Relaxed structures from a DFT study of the gas-phase silylation Ti(N(CH3)2)2Cl2 + SiH4 → Ti(N(CH3)2)2(SiH3)Cl + HCl

They can include metastable forms and fragments. Learned potentials proposed many of the starting structures.

A free molecule (4 C, 1 Cl, 15 H, 2 N, 1 Si and 1 Ti atoms, singlet), relaxed in ωB97X-D3(BJ):
24
pbc="F F F"
Ti -0.422 -0.538 0.643
C 2.467 0.099 -0.023
H 3.321 -0.551 0.242
H 2.817 1.147 0.003
H 2.168 -0.143 -1.052
N 1.363 -0.108 0.891
C 1.708 0.119 2.289
H 0.827 -0.032 2.936
H 2.061 1.153 2.446
H 2.494 -0.581 2.625
C -2.01 -1.691 -1.515
H -2.371 -2.266 -0.65
H -1.651 -2.406 -2.278
H -2.863 -1.132 -1.941
N -0.946 -0.785 -1.114
C -0.437 0.044 -2.193
H 0.287 0.779 -1.811
H 0.06 -0.568 -2.969
H -1.257 0.611 -2.67
Cl -1.38 -1.866 2.167
Si -1.407 1.776 0.958
H -1.004 2.43 2.242
H -0.924 2.682 -0.133
H -2.9 1.826 0.906
